Relaxed structures from a DFT study of Mo(NH2)Cl4 adsorbed on Mo/N-terminated β-Mo2N(001)

They can include metastable forms and reference structures, such as a clean host or a free molecule. Learned potentials proposed many of the starting structures, and made any amorphous part.

A slab (Cl4H2Mo73N37, net moment 0.9 μB), relaxed in rev-vdW-DF2 with the first 72 atoms held:
116
Lattice="12.0037 0 0 -3.0009 9.0027 0 0 0 27.5" pbc="T T F"
Mo 1.511 1.5 6
Mo 7.512 1.5 6
Mo -1.49 4.501 6
Mo 4.511 4.501 6
Mo 1.51 7.502 6
Mo 7.512 7.502 6
N 0.01 0 6.094
N 6.012 0 6.094
N 3.011 3.001 6.094
N 9.013 3.001 6.094
N 0.01 6.002 6.094
N 6.012 6.002 6.094
Mo 4.511 1.5 6.189
Mo 10.513 1.5 6.189
Mo 1.511 4.501 6.189
Mo 7.512 4.501 6.189
Mo -1.49 7.502 6.189
Mo 4.511 7.502 6.189
Mo 3.011 0 7.997
Mo 9.013 0 7.997
Mo 0.01 3.001 7.997
Mo 6.012 3.001 7.997
Mo 3.011 6.002 7.997
Mo 9.013 6.002 7.997
N 1.511 1.5 8.091
N 7.512 1.5 8.091
N -1.49 4.501 8.091
N 4.511 4.501 8.091
N 1.51 7.502 8.091
N 7.512 7.502 8.091
Mo 0.01 0 8.185
Mo 6.012 0 8.185
Mo 3.011 3.001 8.185
Mo 9.013 3.001 8.185
Mo 0.01 6.002 8.185
Mo 6.012 6.002 8.185
Mo 4.511 1.5 9.993
Mo 10.513 1.5 9.993
Mo 1.511 4.501 9.993
Mo 7.512 4.501 9.993
Mo -1.49 7.502 9.993
Mo 4.511 7.502 9.993
N 3.011 0 10.088
N 9.013 0 10.088
N 0.01 3.001 10.088
N 6.012 3.001 10.088
N 3.011 6.002 10.088
N 9.013 6.002 10.088
Mo 1.511 1.5 10.182
Mo 7.512 1.5 10.182
Mo -1.49 4.501 10.182
Mo 4.511 4.501 10.182
Mo 1.51 7.502 10.182
Mo 7.512 7.502 10.182
Mo 0.01 0 11.99
Mo 6.012 0 11.99
Mo 3.011 3.001 11.99
Mo 9.013 3.001 11.99
Mo 0.01 6.002 11.99
Mo 6.012 6.002 11.99
N 4.511 1.5 12.084
N 10.513 1.5 12.084
N 1.511 4.501 12.084
N 7.512 4.501 12.084
N -1.49 7.502 12.084
N 4.511 7.502 12.084
Mo 3.011 0 12.178
Mo 9.013 0 12.178
Mo 0.01 3.001 12.178
Mo 6.012 3.001 12.178
Mo 3.011 6.002 12.178
Mo 9.013 6.002 12.178
N 0.005 0.005 14.04
N 3.025 2.99 14.048
N 0.014 5.996 14.04
N 6.013 0 14.053
Mo 1.501 1.482 14.127
N 9.002 3.015 14.052
N 6.011 6.006 14.057
Mo 1.492 7.492 14.122
Mo 7.524 7.521 14.15
Mo 7.504 1.5 14.161
Mo -1.478 4.522 14.152
Mo 4.516 4.498 14.161
Mo -1.481 7.511 14.238
Mo 4.537 1.517 14.255
Mo 10.514 1.524 14.256
Mo 1.51 4.476 14.257
Mo 7.485 4.483 14.257
Mo 4.516 7.509 14.265
Mo 6.049 0.012 16.049
Mo 0.01 3.003 15.968
Mo 3.02 3.032 16.039
Mo 6.021 3.01 15.965
Mo 8.999 2.956 16.04
Mo 3.023 6.009 15.965
Mo 5.963 5.982 16.05
Mo 6.005 8.998 15.978
Mo -0.054 6.039 16.121
Mo 9.04 6.039 16.095
Mo -2.943 8.949 16.12
Mo 0 8.985 16.065
N 1.506 1.547 16.22
N 1.568 7.483 16.209
N 10.496 4.444 16.263
N 7.443 7.503 16.254
N 7.5 1.508 16.36
N 4.515 4.483 16.359
N 9.033 6.036 18.215
Mo -1.481 7.511 18.191
Cl 3.269 0.242 18.473
Cl 11.795 0.213 18.516
Cl 0.211 5.774 18.517
H 9.342 5.175 18.681
H 8.174 6.35 18.68
Cl -1.585 7.409 20.581

A slab (Cl4H2Mo73N37, net moment 0.9 μB), relaxed in rev-vdW-DF2 with the first 72 atoms held:
116
Lattice="12.0037 0 0 -3.0009 9.0027 0 0 0 27.5" pbc="T T F"
Mo 1.511 1.5 6
Mo 7.512 1.5 6
Mo -1.49 4.501 6
Mo 4.511 4.501 6
Mo 1.51 7.502 6
Mo 7.512 7.502 6
N 0.01 0 6.094
N 6.012 0 6.094
N 3.011 3.001 6.094
N 9.013 3.001 6.094
N 0.01 6.002 6.094
N 6.012 6.002 6.094
Mo 4.511 1.5 6.189
Mo 10.513 1.5 6.189
Mo 1.511 4.501 6.189
Mo 7.512 4.501 6.189
Mo -1.49 7.502 6.189
Mo 4.511 7.502 6.189
Mo 3.011 0 7.997
Mo 9.013 0 7.997
Mo 0.01 3.001 7.997
Mo 6.012 3.001 7.997
Mo 3.011 6.002 7.997
Mo 9.013 6.002 7.997
N 1.511 1.5 8.091
N 7.512 1.5 8.091
N -1.49 4.501 8.091
N 4.511 4.501 8.091
N 1.51 7.502 8.091
N 7.512 7.502 8.091
Mo 0.01 0 8.185
Mo 6.012 0 8.185
Mo 3.011 3.001 8.185
Mo 9.013 3.001 8.185
Mo 0.01 6.002 8.185
Mo 6.012 6.002 8.185
Mo 4.511 1.5 9.993
Mo 10.513 1.5 9.993
Mo 1.511 4.501 9.993
Mo 7.512 4.501 9.993
Mo -1.49 7.502 9.993
Mo 4.511 7.502 9.993
N 3.011 0 10.088
N 9.013 0 10.088
N 0.01 3.001 10.088
N 6.012 3.001 10.088
N 3.011 6.002 10.088
N 9.013 6.002 10.088
Mo 1.511 1.5 10.182
Mo 7.512 1.5 10.182
Mo -1.49 4.501 10.182
Mo 4.511 4.501 10.182
Mo 1.51 7.502 10.182
Mo 7.512 7.502 10.182
Mo 0.01 0 11.99
Mo 6.012 0 11.99
Mo 3.011 3.001 11.99
Mo 9.013 3.001 11.99
Mo 0.01 6.002 11.99
Mo 6.012 6.002 11.99
N 4.511 1.5 12.084
N 10.513 1.5 12.084
N 1.511 4.501 12.084
N 7.512 4.501 12.084
N -1.49 7.502 12.084
N 4.511 7.502 12.084
Mo 3.011 0 12.178
Mo 9.013 0 12.178
Mo 0.01 3.001 12.178
Mo 6.012 3.001 12.178
Mo 3.011 6.002 12.178
Mo 9.013 6.002 12.178
N 3.012 3.002 14.033
N -0.001 6.011 14.048
N 6.026 5.985 14.05
N 3.019 8.993 14.041
N 0.011 0.001 14.054
Mo 7.497 1.486 14.128
N 9.015 2.999 14.052
Mo 1.516 7.524 14.127
Mo 1.534 1.518 14.151
Mo 4.511 1.501 14.241
Mo -1.5 4.508 14.158
Mo 4.499 4.471 14.159
Mo 7.516 7.502 14.162
Mo 10.511 1.495 14.263
Mo 1.515 4.515 14.261
Mo 7.543 4.523 14.253
Mo -1.52 7.481 14.252
Mo 4.521 7.482 14.255
Mo 9.024 0.002 15.973
Mo -0.007 3.002 15.966
Mo 9.055 3.013 16.047
Mo 0.011 5.959 16.039
Mo 3.007 6.006 15.961
Mo 6.016 6.03 16.04
Mo 9.012 6.003 15.965
Mo 8.983 8.995 16.049
Mo 3.031 0.025 16.059
Mo 5.968 0.037 16.127
Mo 5.996 2.97 16.063
N 7.575 1.49 16.218
Mo 3.078 2.944 16.165
N 1.503 7.456 16.222
N 1.447 1.528 16.252
N 4.505 4.554 16.266
N -1.5 4.518 16.357
N 7.522 7.491 16.355
Mo 4.529 1.478 18.197
N 3.042 2.978 18.273
Cl 6.227 3.195 18.47
Cl 3.271 8.723 18.521
Cl -0.207 8.801 18.465
H 2.197 2.653 18.756
H 3.369 3.819 18.762
Cl 4.434 1.568 20.589
